Relaxed crystal structures

EuNi3N3 (P4/nmm), relaxed in r2SCAN:
{"group": "P4/nmm", "origin": 2, "cell": {"a": 3.598, "c": 18.001}, "sites": [["Eu", "2c", 0.25, 0.25, 0.1767], ["Ni", "2a", 0.75, 0.25, 0], ["Ni", "2c", 0.25, 0.25, 0.7204], ["Ni", "2c", 0.25, 0.25, 0.9161], ["N", "2c", 0.25, 0.25, 0.5617], ["N", "2c", 0.25, 0.25, 0.6235], ["N", "2c", 0.25, 0.25, 0.8178]]}

EuNi3N3 (P6/mmm), relaxed in r2SCAN:
{"group": "P6/mmm", "cell": {"a": 5.3, "c": 3.464}, "sites": [["Eu", "1a", 0, 0, 0], ["N", "3f", 0.5, 0, 0], ["Ni", "3g", 0.5, 0, 0.5]]}

EuNi3N3 (C2/c), relaxed in r2SCAN:
{"group": "C2/c", "cell": {"a": 6.401, "b": 10.477, "c": 4.879, "beta": 97}, "sites": [["Eu", "4c", 0.25, 0.25, 0], ["Ni", "4e", 0, 0.0006, 0.25], ["Ni", "8f", 0.1573, 0.4527, 0.4556], ["N", "4e", 0, 0.5815, 0.25], ["N", "8f", 0.0915, 0.1288, 0.5177]]}

EuNi3N3 (C2/c), relaxed in r2SCAN:
{"group": "C2/c", "cell": {"a": 7.743, "b": 8.713, "c": 5.306, "beta": 99.67}, "sites": [["Eu", "4c", 0.25, 0.25, 0], ["Ni", "4e", 0, 0.0651, 0.25], ["Ni", "8f", 0.1305, 0.4289, 0.4314], ["N", "4e", 0, 0.2759, 0.25], ["N", "8f", 0.2276, 0.0064, 0.2809]]}

EuNi3N3 (Pmm2), relaxed in r2SCAN:
{"group": "Pmm2", "cell": {"a": 3.604, "b": 3.607, "c": 41.82}, "sites": [["N", "1b", 0, 0.5, 0.0012], ["Ni", "1a", 0, 0, 0.0071], ["Ni", "1d", 0.5, 0.5, 0.007], ["Ni", "1b", 0, 0.5, 0.0488], ["Ni", "1c", 0.5, 0, 0.0502], ["Ni", "1a", 0, 0, 0.0893], ["Ni", "1d", 0.5, 0.5, 0.089], ["Ni", "1b", 0, 0.5, 0.1287], ["Ni", "1c", 0.5, 0, 0.1288], ["Ni", "1a", 0, 0, 0.1683], ["Ni", "1d", 0.5, 0.5, 0.1682], ["Ni", "1b", 0, 0.5, 0.2138], ["Ni", "1c", 0.5, 0, 0.214], ["N", "1a", 0, 0, 0.2125], ["Ni", "1d", 0.5, 0.5, 0.2533], ["N", "1d", 0.5, 0.5, 0.2958], ["Eu", "1a", 0, 0, 0.2907], ["Eu", "1d", 0.5, 0.5, 0.3516], ["N", "1a", 0, 0, 0.3508], ["Ni", "1a", 0, 0, 0.3938], ["N", "1a", 0, 0, 0.437], ["Eu", "1d", 0.5, 0.5, 0.4363], ["Eu", "1a", 0, 0, 0.4951], ["N", "1d", 0.5, 0.5, 0.4935], ["Ni", "1d", 0.5, 0.5, 0.537], ["N", "1d", 0.5, 0.5, 0.5791], ["Eu", "1a", 0, 0, 0.5842], ["N", "1a", 0, 0, 0.6475], ["N", "1a", 0, 0, 0.6739], ["N", "1d", 0.5, 0.5, 0.7299], ["N", "1d", 0.5, 0.5, 0.7561], ["N", "1a", 0, 0, 0.8132], ["N", "1a", 0, 0, 0.8394], ["N", "1d", 0.5, 0.5, 0.8964], ["N", "1d", 0.5, 0.5, 0.9226]]}

EuNi3N3 (Pmm2), relaxed in r2SCAN:
{"group": "Pmm2", "cell": {"a": 3.611, "b": 3.611, "c": 58.821}, "sites": [["N", "1b", 0, 0.5, 0.0009], ["Ni", "1a", 0, 0, 0.0049], ["Ni", "1d", 0.5, 0.5, 0.005], ["Ni", "1b", 0, 0.5, 0.0346], ["Ni", "1c", 0.5, 0, 0.0355], ["Ni", "1a", 0, 0, 0.0632], ["Ni", "1d", 0.5, 0.5, 0.0632], ["Ni", "1b", 0, 0.5, 0.0913], ["Ni", "1c", 0.5, 0, 0.0914], ["Ni", "1a", 0, 0, 0.1198], ["Ni", "1d", 0.5, 0.5, 0.1197], ["Ni", "1b", 0, 0.5, 0.148], ["Ni", "1c", 0.5, 0, 0.148], ["Ni", "1a", 0, 0, 0.176], ["Ni", "1d", 0.5, 0.5, 0.176], ["Ni", "1b", 0, 0.5, 0.2083], ["Ni", "1c", 0.5, 0, 0.2084], ["N", "1a", 0, 0, 0.2075], ["Ni", "1d", 0.5, 0.5, 0.2363], ["N", "1d", 0.5, 0.5, 0.2665], ["Eu", "1a", 0, 0, 0.2628], ["Eu", "1d", 0.5, 0.5, 0.3061], ["N", "1a", 0, 0, 0.3056], ["Ni", "1a", 0, 0, 0.3361], ["N", "1a", 0, 0, 0.3669], ["Eu", "1d", 0.5, 0.5, 0.3662], ["Eu", "1a", 0, 0, 0.4078], ["N", "1d", 0.5, 0.5, 0.4072], ["Ni", "1d", 0.5, 0.5, 0.4379], ["N", "1d", 0.5, 0.5, 0.4686], ["Eu", "1a", 0, 0, 0.4681], ["Eu", "1d", 0.5, 0.5, 0.5096], ["N", "1a", 0, 0, 0.509], ["Ni", "1a", 0, 0, 0.5396], ["N", "1a", 0, 0, 0.5699], ["Eu", "1d", 0.5, 0.5, 0.5719], ["Ni", "1a", 0, 0, 0.6], ["N", "1a", 0, 0, 0.6295], ["N", "1a", 0, 0, 0.6485], ["N", "1d", 0.5, 0.5, 0.6884], ["N", "1d", 0.5, 0.5, 0.707], ["N", "1a", 0, 0, 0.748], ["N", "1a", 0, 0, 0.7666], ["N", "1d", 0.5, 0.5, 0.8076], ["N", "1d", 0.5, 0.5, 0.8261], ["N", "1a", 0, 0, 0.8671], ["N", "1a", 0, 0, 0.8857], ["N", "1d", 0.5, 0.5, 0.9265], ["N", "1d", 0.5, 0.5, 0.9451]]}

NiN (F-43m), relaxed in r2SCAN:
{"group": "F-43m", "cell": {"a": 4.286}, "sites": [["Ni", "4a", 0, 0, 0], ["N", "4c", 0.25, 0.25, 0.25]]}

EuNi3N3 (C2/c), relaxed in r2SCAN+rVV10:
{"group": "C2/c", "cell": {"a": 6.386, "b": 10.402, "c": 4.852, "beta": 97.03}, "sites": [["Eu", "4c", 0.25, 0.25, 0], ["Ni", "4e", 0, 0.0008, 0.25], ["Ni", "8f", 0.1572, 0.4523, 0.4545], ["N", "4e", 0, 0.5823, 0.25], ["N", "8f", 0.0917, 0.1302, 0.5176]]}

EuNi3N3 (R-3), relaxed in r2SCAN:
{"group": "R-3", "cell": {"a": 6.364, "c": 31.251}, "sites": [["Eu", "3a", 0, 0, 0], ["Eu", "3b", 0, 0, 0.5], ["Eu", "6c", 0, 0, 0.1825], ["Ni", "18f", 0.0179, 0.228, 0.9021], ["Ni", "18f", 0.0455, 0.4437, 0.0719], ["N", "18f", 0.0135, 0.4886, 0.0179], ["N", "18f", 0.0252, 0.3044, 0.1228]]}

EuNi3N3 (R-3), relaxed in r2SCAN+rVV10:
{"group": "R-3", "cell": {"a": 6.322, "c": 31.171}, "sites": [["Eu", "3a", 0, 0, 0], ["Eu", "3b", 0, 0, 0.5], ["Eu", "6c", 0, 0, 0.1823], ["Ni", "18f", 0.0188, 0.2293, 0.9021], ["Ni", "18f", 0.047, 0.4449, 0.0721], ["N", "18f", 0.0137, 0.4887, 0.0179], ["N", "18f", 0.0261, 0.3054, 0.1231]]}
